Relaxed crystal structures

HfH2Te (R3m), relaxed in r2SCAN+rVV10:
{"group": "R3m", "cell": {"a": 3.568, "c": 14.868}, "sites": [["Hf", "3a", 0, 0, 0], ["H", "3a", 0, 0, 0.3175], ["H", "3a", 0, 0, 0.6191], ["Te", "3a", 0, 0, 0.8005]]}

HfH2Te (R-3m), relaxed in r2SCAN+rVV10:
{"group": "R-3m", "cell": {"a": 3.578, "c": 31.613}, "sites": [["Hf", "6c", 0, 0, 0.3806], ["H", "6c", 0, 0, 0.3156], ["H", "6c", 0, 0, 0.0411], ["Te", "6c", 0, 0, 0.2237]]}
